Relaxed surfaces of Y5In2O (Pnma)

Miller indices refer to the conventional cell with roughly a = 8.7 Å, b = 6.7 Å, c = 14.2 Å. A slab's termination, or an adsorbate's site, needn't be the most stable one. Unless it was free, the lattice is the bulk crystal's, which may come from another functional.

A (112) slab (24 In, 12 O and 60 Y atoms, net moment 17.2 μB), relaxed in r2SCAN+rVV10 with the first 34 atoms held:
96
Lattice="10.8876 0 0 -2.8779 17.5624 0 0 0 27.7669" pbc="T T F"
Y 6.806 3.925 11.7
Y 1.477 14.454 11.858
O 3.77 15.203 12.042
Y 7.446 7.212 12.17
Y 6.007 15.993 12.17
O -2.643 16.783 12.299
Y -0.35 17.532 12.482
Y 8.086 10.498 12.641
Y 9.974 4.904 12.888
Y 10.248 1.388 13.082
Y 2.588 4.301 13.147
In -0.446 8.139 13.122
Y 3.152 17.456 13.134
In 2.543 11.709 13.449
O 7.681 5.294 13.554
Y 2.89 7.93 13.584
In 7.001 13.247 13.657
In 4.903 2.507 14.012
Y -0.551 12.864 13.989
Y 5.444 5.642 14.274
Y 4.005 14.423 14.274
In 5.984 8.777 14.537
Y -2.327 15.983 14.56
In 1.009 15.6 14.892
Y 7.997 3.355 14.965
O 3.206 5.99 14.995
In 5.467 17.138 15.1
In 0.446 3.146 15.427
Y 8.299 6.983 15.402
Y 4.858 11.391 15.415
Y 0.64 9.897 15.467
Y 0.913 6.38 15.661
Y 2.801 0.786 15.908
Y 8.36 11.314 16.067
Y 8.936 0.227 7.576
Y 0.691 10.141 7.902
O 0.02 1.062 8.027
Y 2.33 1.377 8.01
Y 6.542 2.94 8.296
O 4.312 2.51 8.42
Y 1.529 13.288 8.796
Y 2.994 8.028 8.897
In 3.7 10.961 8.931
Y 10.171 3.075 8.961
Y 3.367 4.455 9.045
Y 6.358 7.462 9.031
In 6.364 14.954 9.134
Y 6.947 11.082 9.294
O 0.815 8.498 9.513
In 0.268 16.295 9.566
In 8.706 5.608 9.743
Y 3.505 16.128 9.839
Y 9.409 8.657 9.977
In -0.908 11.799 10.103
Y -2.702 17.473 10.056
In 7.977 1.193 10.642
Y 4.56 1.668 10.596
Y 0.945 6.429 10.69
O 7.154 9.143 10.675
In 1.487 2.694 10.927
Y 4.636 13.099 11.131
Y -2.108 14.377 11.144
Y 1.346 10.101 11.23
In 4.415 6.348 11.278
Y 4.952 9.649 11.588
O -0.26 12.03 16.337
Y 3.393 4.009 16.399
Y 1.959 12.857 16.406
O 4.239 13.594 16.464
Y 6.47 14.495 16.631
Y 5.888 1.576 16.906
Y 4.13 7.267 16.96
In 6.477 4.787 17.298
Y -0.878 14.269 17.303
Y 9.4 1.235 17.365
Y 3.409 15.779 17.365
In 2.99 10.118 17.689
O 3.629 1.998 17.791
In 9.401 8.513 17.8
Y 9.9 4.956 17.873
In -2.113 16.921 18.015
Y 6.377 9.649 18.13
Y -0.166 11.321 18.642
Y 1.288 2.418 18.722
Y 4.415 12.786 18.665
In 2.136 5.376 18.797
O 9.956 2.913 18.851
In 7.567 12.601 18.852
Y 1.195 8.119 19.128
Y 0.876 17.477 19.134
In 1.502 14.166 19.232
Y 4.515 3.414 19.483
Y 7.346 6.69 19.534
In 6.815 0.482 19.634
Y 6.293 15.855 19.638
Y 8.032 3.2 19.848

A (001) slab (8 In, 4 O and 20 Y atoms, net moment 4.6 μB), relaxed in r2SCAN+rVV10 with the first 12 atoms held:
32
Lattice="6.6033 0 0 0 8.6566 0 0 0 28.1701" pbc="T T F"
In 4.952 6.837 11.878
Y 3.323 1.133 11.986
Y 6.582 1.133 11.986
Y 1.651 6.66 12.315
In 1.651 3.749 13.236
Y 4.952 3.874 13.481
Y 4.952 8.202 14.689
In 1.651 8.077 14.935
Y 1.651 2.332 15.855
Y 3.323 5.461 16.184
Y 6.582 5.461 16.184
In 4.952 2.508 16.292
Y 1.651 4.888 7.705
In 4.952 5.202 7.941
Y 4.952 2.044 8.833
In 1.651 1.861 9.175
Y 0.06 7.581 9.221
Y 3.241 7.581 9.221
O 1.651 5.878 9.877
Y 0.003 4.324 10.534
Y 3.299 4.324 10.534
O 4.952 2.785 11.233
O 4.952 7.114 16.937
Y 0.003 8.653 17.636
Y 3.299 8.653 17.636
O 1.651 1.55 18.293
Y 0.06 3.253 18.949
Y 3.241 3.253 18.949
In 1.651 6.19 18.995
Y 4.952 6.372 19.337
In 4.952 0.874 20.229
Y 1.651 0.559 20.465

A (011) slab (16 In, 8 O and 40 Y atoms, net moment 10.8 μB), relaxed in r2SCAN+rVV10 with the first 24 atoms held:
64
Lattice="8.6566 0 0 0 15.5494 0 0 0 27.001" pbc="T T F"
Y 0 0 11.577
Y 4.328 7.775 11.577
In 4.908 4.656 11.937
In 8.077 12.431 11.937
Y 3.195 1.277 12.199
Y 1.133 9.052 12.199
Y 1.996 5.49 12.328
Y 2.332 13.265 12.328
O 2.773 7.717 13.373
O 1.555 15.491 13.373
In 6.148 0.487 13.628
In 6.837 8.261 13.628
Y 7.524 5.078 13.981
Y 5.461 12.853 13.981
Y 0.454 1.939 14.309
Y 3.874 9.713 14.309
Y 4.328 6.373 14.566
Y 0 14.147 14.566
Y 4.783 3.032 14.822
Y 8.202 10.807 14.822
Y 1.133 7.667 15.15
Y 3.195 15.442 15.15
In 1.82 4.484 15.503
In 2.508 12.258 15.503
In 6.216 3.331 7.897
In 6.769 11.106 7.897
Y 5.44 0.349 8.176
Y 7.545 8.124 8.176
Y 0.071 1.396 8.474
Y 0.31 4.776 8.478
Y 4.258 9.171 8.474
Y 4.018 12.551 8.478
Y 4.897 5.943 8.771
Y 8.088 13.718 8.771
Y 3.245 2.975 9.35
Y 1.083 10.75 9.35
In 1.835 7.328 9.496
In 2.494 15.102 9.496
O 7.083 0.136 9.813
O 5.902 7.911 9.813
Y 6.366 2.268 10.897
Y 6.619 10.042 10.897
Y 7.475 6.458 10.983
Y 5.51 14.232 10.983
In 0.596 3.111 11.199
In 3.732 10.886 11.199
O 5.89 5.007 15.79
O 7.095 12.781 15.79
Y 6.685 7.218 16.708
Y 6.299 14.992 16.708
Y 7.439 3.566 17.006
Y 5.546 11.34 17.006
In 0.572 0.312 17.145
In 3.756 8.087 17.145
In 4.665 1.766 17.703
In 8.32 9.541 17.703
Y 4.371 5.002 17.76
Y 8.614 12.776 17.76
Y 1.916 2.826 18.282
Y 1.204 6.381 18.349
Y 2.413 10.601 18.282
Y 3.124 14.156 18.349
O 2.519 4.813 18.881
O 1.809 12.588 18.881

A (201) slab (24 In, 12 O and 60 Y atoms, net moment 16.2 μB), relaxed in r2SCAN+rVV10 with the first 34 atoms held:
96
Lattice="6.6033 0 0 0 29.4561 0 0 0 27.7115" pbc="T T F"
Y 0 16 11.787
Y 3.302 16 11.787
Y 0.021 10.297 12.355
Y 3.281 10.297 12.355
Y 3.323 2.963 12.453
Y 6.582 2.963 12.453
Y 1.651 7.014 12.462
In 4.952 7.483 12.502
O 4.952 22.864 12.578
Y 1.651 13.347 13.078
In 4.952 13.618 13.126
Y 1.651 26.92 13.433
O 1.651 15.778 13.482
Y 1.651 18.357 13.502
In 4.952 26.722 13.625
In 4.952 17.991 13.799
In 1.651 0.553 13.912
Y 0 24 13.856
Y 3.302 24 13.856
In 1.651 21.278 14.086
Y 4.952 0.187 14.209
O 4.952 2.766 14.229
Y 4.952 21.08 14.278
In 1.651 4.926 14.586
Y 4.952 5.197 14.633
O 1.651 25.136 15.133
In 1.651 11.061 15.21
Y 4.952 11.53 15.25
Y 0.021 15.581 15.259
Y 3.281 15.581 15.259
Y 3.323 8.247 15.356
Y 6.582 8.247 15.356
Y 0 2.544 15.924
Y 3.302 2.544 15.924
Y 4.554 29.4 7.755
O 2.464 29.381 7.923
Y 1.656 20.404 8.133
Y 0.073 23.777 8.349
Y 3.271 23.769 8.326
Y 3.325 16.744 8.453
Y 6.58 16.744 8.452
In 4.96 20.99 8.48
In 4.998 26.586 8.526
Y 1.703 27.364 8.482
O 4.951 6.812 8.993
Y 1.665 1.56 9.173
Y 1.649 11.148 9.546
Y 0.013 7.989 9.607
Y 3.289 7.997 9.607
In 4.955 10.642 9.588
In 1.65 14.332 9.669
Y 4.952 13.679 9.846
Y 4.941 4.961 10.029
In 4.978 1.77 10.073
O 4.952 16.457 10.112
In 1.644 4.918 10.185
In 1.649 18.575 10.499
Y 4.954 18.798 10.725
O 1.651 9.099 11.008
In 1.65 24.765 11.033
Y 4.941 24.95 11.09
Y 6.493 28.638 11.12
Y 0.013 21.787 11.181
Y 3.286 21.784 11.178
Y 3.33 28.688 11.22
Y 0.029 19.312 16.492
Y 3.315 26.213 16.53
Y 6.588 26.216 16.533
Y 3.192 19.362 16.591
Y 1.639 23.05 16.622
O 4.952 9.445 16.703
In 4.952 23.235 16.679
Y 1.653 29.202 16.986
In 4.951 29.425 17.212
In 4.946 13.627 17.527
O 1.651 2.087 17.6
In 1.676 16.774 17.638
Y 1.639 13.583 17.683
Y 1.651 4.865 17.866
In 4.952 4.212 18.042
In 1.653 7.902 18.124
Y 6.591 10.548 18.104
Y 3.315 10.555 18.104
Y 4.951 7.396 18.166
Y 4.966 16.984 18.538
O 1.649 11.732 18.719
Y 5.005 20.636 19.229
In 1.697 21.415 19.185
In 1.659 27.01 19.232
Y 0.024 1.8 19.258
Y 3.278 1.8 19.26
Y 3.375 24.223 19.363
Y 6.573 24.231 19.386
Y 4.958 27.596 19.578
O 5.766 18.62 19.788
Y 1.253 18.6 19.957

A (111) slab (24 In, 12 O and 60 Y atoms, net moment 10.1 μB), relaxed in r2SCAN+rVV10 with the first 38 atoms held:
96
Lattice="10.8876 0 0 4.0049 15.0248 0 0 0 29.8783" pbc="T T F"
In 3.559 10.503 11.888
Y 6.895 10.432 12.39
Y 3.091 7.333 12.569
Y 6.593 6.827 12.987
O 11.686 7.894 13.099
In 9.989 11.513 13.068
Y 8.863 14.268 13.178
O 4.24 1.712 13.596
Y 6.533 2.482 13.562
Y 4.645 12.848 13.647
Y 2.002 0.917 13.694
Y 3.365 4.011 13.741
Y 9.449 8.43 13.694
O 10.652 0.123 13.792
Y 12.365 14.377 13.826
Y 10.035 2.592 14.209
In 8.908 5.347 14.32
O 7.211 8.966 14.288
Y 12.304 10.033 14.4
Y 4.918 9.526 14.818
Y 12.002 6.427 14.998
In 4.451 6.356 15.499
Y 8.086 10.799 15.684
In 7.001 13.723 15.891
Y 4.556 1.577 15.99
In 13.43 12.187 16.121
Y 0 0 16.153
In 1.462 2.837 16.186
Y 7.446 7.512 16.153
Y 10.337 13.448 16.316
In 7.892 1.302 16.416
Y 6.806 4.226 16.622
In 10.442 8.669 16.807
Y 2.89 8.597 17.309
Y 9.974 5.499 17.488
Y 2.588 4.992 17.906
O 7.681 6.059 18.019
In 5.984 9.678 17.987
Y 6.964 9.286 7.813
Y 10.129 7.585 8.169
Y 8.64 1.126 8.409
O 4.919 9.861 8.478
Y 13.488 10.35 8.544
In 14.257 13.6 8.471
Y 10.444 4.004 8.629
Y 5.863 2.715 8.725
O 8.115 3.407 8.716
Y 1.61 1.104 8.771
Y 7.401 5.7 8.838
O 3.893 1.584 8.921
Y 8.799 14.519 9.043
In 1.984 7.325 9.339
Y 2.963 4.571 9.406
Y 5.487 11.809 9.51
O 11.528 10.905 9.569
Y 9.284 11.156 9.607
Y 4.954 8.149 10.022
In 8.346 8.212 10.619
Y 12.182 12.694 10.723
In 6.993 0.588 11.052
Y 8.471 3.489 11.157
In 5.415 4.695 11.214
Y 11.544 9.345 11.211
In 6.525 14.032 11.227
Y 3.956 1.858 11.26
Y 10.344 0.385 11.388
In 1.006 3.135 11.466
Y 10.772 6.076 11.566
Y 4.915 12.452 18.14
Y 2.487 0.704 18.395
Y 11.592 11.039 18.534
O 4.289 14.843 18.489
Y 5.431 6.597 18.611
Y 12.877 14.134 18.664
Y 10.327 2.231 18.795
Y 8.453 12.417 18.779
O 10.663 13.299 18.808
Y 5.993 0.698 19.149
O 3.205 7.092 19.188
Y 8.383 8.216 19.226
In 4.848 3.526 19.293
Y 11.821 7.727 19.684
Y 7.845 4.618 20.121
In 11.056 4.909 20.525
Y 3.952 8.983 20.537
In 13.86 11.858 20.649
Y 4.45 14.596 20.822
In 8.412 1.132 21.003
In 7.557 14.271 21.037
Y 2.461 2.5 21.137
In 9.805 10.195 21.072
Y 3.397 5.808 21.215
Y 6.701 10.926 21.248
Y 10.806 13.152 21.19
In 6.355 7.318 21.585
Y 9.407 7.35 22.253

A (212) slab (32 In, 16 O and 80 Y atoms, net moment 21.3 μB), relaxed in r2SCAN+rVV10 with the first 48 atoms held:
128
Lattice="15.7908 0 0 -4.7456 15.8303 0 0 0 28.1767" pbc="T T F"
O 0.528 0.377 11.802
Y 10.053 2.529 12.276
Y 0.102 2.861 12.349
In 10.662 7.294 12.427
Y 11.684 10.406 12.351
Y 2.761 0.828 12.479
In -0.674 5.733 12.494
O 2.622 7.931 12.506
Y 0.389 8.743 12.479
O -1.845 9.555 12.452
In 5.906 10.192 12.53
In 1.451 11.753 12.464
Y 4.884 7.08 12.606
Y 0.675 14.625 12.609
Y 6.515 14.956 12.682
O 4.994 1.278 13.155
In 9.347 13.264 13.241
Y 4.391 3.661 13.345
In 13.035 1.712 13.628
Y 7.257 1.691 13.906
Y 12.286 4.735 13.898
Y 7.998 6.01 13.968
Y 8.888 9.567 13.981
Y 0 0 14.088
Y -2.373 7.915 14.088
Y 2.158 6.263 14.196
Y 3.048 9.82 14.208
Y -1.241 11.096 14.279
Y 3.788 14.139 14.271
In -1.99 14.118 14.549
Y 6.654 12.17 14.831
In 1.698 2.567 14.936
O 6.051 14.552 15.021
Y 4.531 0.874 15.495
Y 10.37 1.206 15.568
In 5.14 5.638 15.647
Y 6.161 8.75 15.57
In 9.594 4.077 15.713
O 12.89 6.275 15.725
Y 10.657 7.087 15.698
O 8.424 7.9 15.671
In 0.383 8.536 15.749
In 11.72 10.097 15.683
Y 8.284 15.002 15.698
Y -0.639 5.425 15.826
Y 10.943 12.969 15.828
Y 0.992 13.301 15.901
O 10.517 15.453 16.374
Y 8.854 11.176 7.637
Y -2.165 13.384 7.801
Y 4.366 1.507 7.853
Y -2.158 9.49 7.9
Y 9.926 14.427 8.15
O 6.351 1.15 8.516
In 12.341 6.215 8.455
In 14.162 1.883 8.626
Y 1.614 11.475 8.753
Y 5.839 10.46 8.909
Y 1.951 14.884 8.958
Y 8.141 2.354 9.098
Y -0.386 4.87 9.118
In 7.039 13.531 9.172
Y 5.479 4.76 9.322
In 0.448 8.566 9.302
O 8.178 9.844 9.328
In 11.506 11.652 9.291
Y 11.02 0.765 9.36
In 4.87 7.585 9.366
O 3.714 11.153 9.402
Y 1.124 0.802 9.498
Y 10.401 8.738 9.506
O 10.378 2.945 10.03
In -0.971 14.882 10.041
Y 9.752 5.222 10.135
In 2.838 3.253 10.334
Y 12.671 3.639 10.582
Y -1.283 11.286 10.726
Y 2.209 6.288 10.785
Y 13.441 7.678 10.785
Y 7.589 8.068 10.817
Y 5.554 1.624 10.909
Y 3.196 9.509 10.871
Y 8.478 11.534 10.948
Y 4.272 12.741 10.921
Y 9.291 15.813 11.104
In 3.626 15.803 11.423
Y -3.67 13.822 11.517
In 7.219 4.159 11.711
In 3.768 11.662 16.509
In 7.427 0.032 16.742
Y 14.71 2.033 16.706
Y 1.731 0.112 17.055
Y 3.451 7.91 17.244
Y 6.753 3.117 17.263
Y 2.452 4.382 17.269
Y 7.818 6.351 17.314
Y 5.418 14.21 17.265
Y -2.316 8.094 17.413
Y 8.855 9.595 17.391
Y -1.742 12.442 17.415
Y 12.175 4.564 17.475
In 8.205 12.639 17.874
Y 1.171 10.559 18.018
In 12.071 0.905 18.12
O 0.484 12.827 18.322
O 2.906 6.194 18.595
In 4.028 2.315 18.724
Y 10.01 15.045 18.709
Y 0.108 15.217 18.734
O 7.2 4.747 18.776
In 6.138 8.248 18.826
Y 5.624 11.091 18.82
In -0.741 4.438 18.868
In 10.566 7.339 18.861
Y 0.843 7.047 18.974
Y 11.644 10.794 19.148
Y 9.162 1.035 19.162
Y 5.016 5.411 19.176
Y 2.898 13.469 19.254
Y 9.265 4.463 19.557
In -2.949 14.154 19.652
O 4.662 14.748 19.655
Y 1.054 1.87 19.8
In -1.219 9.497 19.891
Y 6.677 14.39 20.28
Y 13.016 2.556 20.358
Y 13.043 6.474 20.366
Y -0.387 12.382 20.452

A (123) slab (32 In, 16 O and 80 Y atoms, net moment 20 μB), relaxed in r2SCAN+rVV10 with the first 54 atoms held:
128
Lattice="17.7967 0 0 5.9713 17.5412 0 0 0 25.5585" pbc="T T F"
Y 18.084 10.759 11.042
In 15.354 2.025 11.14
Y 8.037 3.216 11.124
O 3.403 6.472 11.055
Y 11.568 2.253 11.335
Y 8.744 10.013 11.313
Y 14.57 11.002 11.303
In 11.454 12.014 11.312
Y 0 0 11.49
Y 8.898 0 11.49
In 5.892 1.073 11.485
Y 2.986 8.771 11.49
Y 11.884 8.771 11.49
In 17.876 16.468 11.496
Y 12.2 15.288 11.645
In 12.314 5.527 11.669
Y 9.198 6.539 11.678
Y 15.024 7.529 11.668
In 8.414 15.516 11.841
Y 5.684 6.782 11.938
O 20.364 11.069 11.926
Y 15.731 14.325 11.857
Y 19.996 13.427 12.32
Y 16.995 4.678 12.353
Y 20.638 16.927 12.513
O 9.604 1.916 12.706
In 1.645 2.537 12.753
In 17.912 7.893 12.806
O 9.953 8.514 12.852
Y 4.891 11.045 13.046
Y 2.563 5.753 13.206
Y 5.533 14.544 13.239
Y 13.874 3.648 13.62
O 22.961 16.903 13.632
In 17.115 12.455 13.718
Y 9.797 13.647 13.702
Y 4.533 2.902 13.891
Y 10.359 3.892 13.881
In 7.243 4.904 13.889
Y 13.329 12.683 13.913
Y 7.673 1.66 14.068
Y 16.572 1.66 14.068
In 13.665 9.358 14.073
Y 10.659 10.431 14.068
Y 19.557 10.431 14.068
In 7.653 11.503 14.063
Y 10.813 0.418 14.246
Y 7.989 8.178 14.223
In 14.075 15.957 14.247
Y 10.959 16.969 14.256
Y 11.521 7.214 14.434
In 4.203 8.406 14.419
O 16.154 3.958 14.504
Y 7.444 17.213 14.516
In 2.858 3.803 8.084
Y 5.928 2.73 8.25
O 12.362 5.06 8.18
Y 7.421 8.056 8.232
Y 8.739 11.437 8.218
Y 12.533 10.343 8.618
Y 12.354 0.484 8.69
In 9.294 1.492 8.679
Y 13.119 7.003 8.738
In 19.354 9.083 8.721
Y 15.972 9.16 8.74
Y 15.841 15.797 8.66
Y 10.338 4.728 8.767
Y 4.151 6.9 8.78
O 7.943 13.479 8.767
Y 6.905 15.663 8.787
Y 12.669 16.927 8.834
Y 21.744 17.529 8.844
In 10.263 8.296 8.886
Y 13.814 3.734 9.076
In 16.293 12.485 9.08
O 0.273 0.318 9.209
Y 13.43 13.619 9.243
In 16.057 5.779 9.258
Y 19.004 14.544 9.269
Y 18.033 2.704 9.401
In 6.882 5.381 9.386
Y 9.945 14.298 9.467
Y 21.201 11.605 9.794
Y 18.96 6.311 9.987
Y 3.244 0.573 10.128
O 13.881 9.03 10.085
In 5.815 9.67 10.279
In 22.1 14.725 10.292
O 14.178 15.605 10.326
Y 6.983 12.793 10.743
Y 3.952 4.028 10.767
Y 15.606 6.403 14.792
Y 18.545 15.178 14.815
O 11.351 12.367 15.233
In 13.742 0.761 15.28
In 21.225 13.247 15.267
Y 16.313 9.858 15.431
O 5.676 1.401 15.474
Y 18.394 4.12 15.572
Y 22.124 16.367 15.764
Y 15.583 13.674 16.092
In 12.675 5.049 16.172
Y 19.321 7.727 16.158
In 3.501 4.652 16.3
O 19.285 10.112 16.349
Y 6.524 13.427 16.289
Y 12.098 14.352 16.316
Y 5.743 6.697 16.483
In 9.236 15.486 16.479
In 9.294 2.134 16.672
Y 3.785 10.443 16.714
Y 12.859 11.044 16.724
Y 3.585 1.271 16.818
In 18 1.347 16.838
Y 6.438 3.427 16.821
Y 15.406 3.531 16.779
Y 9.219 5.703 16.791
Y 18.623 12.309 16.771
O 17.585 14.492 16.792
Y 7.024 0.087 16.941
In 10.263 8.938 16.879
Y 7.203 9.947 16.869
Y 9.688 12.175 16.899
Y 12.136 2.374 17.327
Y 13.63 7.701 17.309
Y 16.79 16.534 17.34
O 7.196 5.37 17.379
In 16.699 6.628 17.475

A (301) slab (32 In, 16 O and 80 Y atoms, net moment 25.2 μB), relaxed in r2SCAN+rVV10 with the first 54 atoms held:
128
Lattice="6.6033 0 0 0 43.1111 0 0 0 26.5417" pbc="T T F"
In 4.952 29.371 11.225
Y 3.323 0.75 11.269
Y 6.582 0.75 11.269
Y 1.651 4.781 11.666
Y 1.651 38.294 11.717
In 4.952 5.245 11.751
Y 3.323 19.522 11.839
Y 6.582 19.522 11.839
In 1.651 32.615 11.826
Y 0.021 8.059 11.876
Y 3.281 8.059 11.876
Y 0 13.791 11.857
Y 3.302 13.791 11.857
Y 0 35.347 11.857
Y 3.302 35.347 11.857
In 4.952 38.078 11.889
In 1.651 22.337 11.963
Y 4.952 22.801 12.049
Y 4.952 32.399 11.998
Y 0.021 26.832 12.446
Y 3.281 26.832 12.446
In 1.651 41.322 12.49
Y 4.952 40.929 12.751
Y 1.651 11.026 12.888
O 4.952 0.383 13.018
In 4.952 11.292 12.961
O 1.651 36.354 13.238
O 4.952 20.548 13.304
O 1.651 13.408 13.523
In 1.651 2.499 13.58
Y 4.952 2.765 13.654
Y 1.651 15.973 13.791
In 4.952 15.58 14.051
Y 3.323 30.07 14.095
Y 6.582 30.07 14.095
Y 1.651 24.503 14.544
Y 1.651 34.101 14.493
In 4.952 34.565 14.578
Y 0 0 14.684
Y 3.302 0 14.684
Y 3.323 5.732 14.666
Y 6.582 5.732 14.666
In 1.651 18.824 14.653
Y 0 21.556 14.684
Y 3.302 21.556 14.684
In 4.952 24.287 14.716
Y 0.021 37.38 14.703
Y 3.281 37.38 14.703
In 1.651 8.546 14.79
Y 4.952 18.608 14.825
Y 4.952 9.01 14.875
Y 0.021 13.041 15.273
Y 3.281 13.041 15.273
In 1.651 27.531 15.317
In 1.651 30.47 8.015
O 4.952 4.88 8.224
Y 4.952 30.486 8.178
Y 1.651 43.071 8.223
O 1.651 40.963 8.396
Y 3.326 14.839 8.601
Y 6.579 14.839 8.601
Y 1.651 18.505 8.638
Y 0.013 6.011 8.929
Y 3.288 6.011 8.929
In 4.952 42.708 8.897
Y 4.952 2.913 9.004
In 4.952 18.991 9.006
Y 0.019 27.583 8.988
Y 3.283 27.583 8.988
Y 3.306 33.356 9.052
Y 6.599 33.356 9.052
Y 4.952 36.502 9.106
In 1.651 3.006 9.168
In 4.952 8.659 9.154
Y 1.651 9.161 9.153
Y 0.043 21.78 9.201
Y 3.259 21.78 9.201
In 1.651 36.232 9.193
Y 0.004 40.115 9.442
Y 3.297 40.115 9.442
In 1.651 12.321 9.589
Y 4.952 11.658 9.705
In 4.952 24.965 9.787
O 4.952 14.383 10.223
Y 1.651 24.834 10.157
O 1.651 6.996 10.425
O 4.952 34.368 10.468
O 1.651 27.277 10.677
In 1.651 16.46 10.822
Y 1.651 29.74 10.97
Y 4.952 16.639 11.069
Y 1.651 40.263 15.473
Y 4.952 27.162 15.572
In 4.952 40.443 15.72
O 4.952 29.626 15.865
O 4.952 6.795 16.116
O 1.651 22.534 16.073
O 1.651 42.519 16.318
Y 4.952 32.069 16.385
Y 1.651 2.133 16.837
In 1.651 31.937 16.755
In 4.952 1.47 16.953
Y 3.306 16.788 17.1
Y 6.599 16.788 17.1
In 4.952 20.67 17.348
Y 3.345 35.122 17.341
Y 6.56 35.122 17.341
Y 4.952 4.63 17.388
In 1.651 5.132 17.388
In 4.952 10.785 17.374
Y 1.651 20.4 17.436
Y 1.651 10.878 17.538
Y 0.004 23.546 17.489
Y 3.298 23.546 17.489
In 1.651 37.911 17.536
Y 3.315 7.78 17.613
Y 6.59 7.78 17.613
In 1.651 14.194 17.644
Y 3.321 29.319 17.554
Y 6.584 29.319 17.554
Y 4.952 38.397 17.904
Y 0.024 42.063 17.941
Y 3.278 42.063 17.941
O 4.952 15.939 18.146
O 1.651 8.911 18.318
Y 4.952 13.831 18.319
Y 1.651 26.416 18.363
In 4.952 26.432 18.527

A (111) slab (24 In, 12 O and 60 Y atoms, net moment 7.8 μB), relaxed in r2SCAN+rVV10 with the first 35 atoms held:
96
Lattice="10.8876 0 0 4.0049 15.0248 0 0 0 29.5561" pbc="T T F"
In 3.559 10.503 12.068
Y 6.895 10.432 12.569
Y 3.091 7.333 12.749
Y 6.593 6.827 13.167
In 9.989 11.513 13.247
O 11.686 7.894 13.279
Y 8.863 14.268 13.357
Y 6.533 2.482 13.741
O 4.24 1.712 13.775
Y 4.645 12.848 13.826
Y 2.002 0.917 13.873
Y 3.365 4.011 13.92
Y 9.449 8.43 13.873
O 10.652 0.123 13.971
Y 12.365 14.377 14.005
Y 10.035 2.592 14.389
In 8.908 5.347 14.499
O 7.211 8.966 14.467
Y 12.304 10.033 14.58
Y 4.918 9.526 14.998
Y 12.002 6.427 15.177
In 4.451 6.356 15.679
Y 8.086 10.799 15.864
In 7.001 13.723 16.07
Y 4.556 1.577 16.17
Y 0 0 16.333
Y 7.446 7.512 16.333
In 13.43 12.187 16.3
In 1.462 2.837 16.365
Y 10.337 13.448 16.496
In 7.892 1.302 16.596
Y 6.806 4.226 16.802
In 10.442 8.669 16.987
Y 2.89 8.597 17.488
Y 9.974 5.499 17.668
Y 10.931 11.955 7.658
Y 7.08 9.532 8.058
Y 10.367 8.476 8.334
In 13.868 13.345 8.343
Y 8.62 1.078 8.551
O 4.958 9.856 8.668
Y 13.573 10.101 8.673
Y 5.951 2.846 8.803
Y 10.513 4.114 8.803
Y 1.679 1.122 8.946
O 8.204 3.443 8.913
O 3.92 1.816 9.106
Y 7.619 5.872 9.058
Y 9.006 14.654 9.109
Y 3.035 4.437 9.547
O 11.313 10.727 9.511
In 1.946 7.174 9.573
Y 5.279 11.898 9.705
Y 5.063 8.121 10.195
Y 8.979 11.433 10.201
In 8.433 8.29 10.818
Y 12.12 12.621 10.815
In 7.085 0.587 11.3
Y 8.488 3.487 11.307
In 6.607 14.038 11.327
Y 4.05 1.873 11.431
In 5.452 4.717 11.379
Y 11.541 9.348 11.387
Y 10.378 0.254 11.515
In 1.007 3.083 11.614
Y 10.775 6.049 11.77
Y 2.537 5.081 18.138
In 6.085 9.675 18.224
O 7.7 5.983 18.274
Y 4.904 12.434 18.312
Y 2.477 0.705 18.57
Y 11.566 11.055 18.74
O 4.277 14.844 18.664
Y 5.449 6.607 18.828
Y 12.867 14.144 18.823
Y 10.296 2.214 18.926
O 10.652 13.367 18.949
Y 8.44 12.482 18.973
Y 5.993 0.732 19.317
O 3.148 7.121 19.321
In 4.801 3.537 19.469
Y 8.44 8.051 19.529
Y 11.795 7.806 20.07
Y 7.838 4.54 20.288
In 11.095 4.888 20.528
Y 3.919 9.052 20.644
In 13.812 11.896 20.851
Y 4.434 14.6 20.999
In 9.689 10.296 21.075
In 8.408 1.171 21.161
Y 2.316 2.591 21.245
In 7.55 14.374 21.227
Y 3.437 5.846 21.371
Y 6.597 10.975 21.36
Y 10.806 13.214 21.362
In 6.272 7.472 21.71
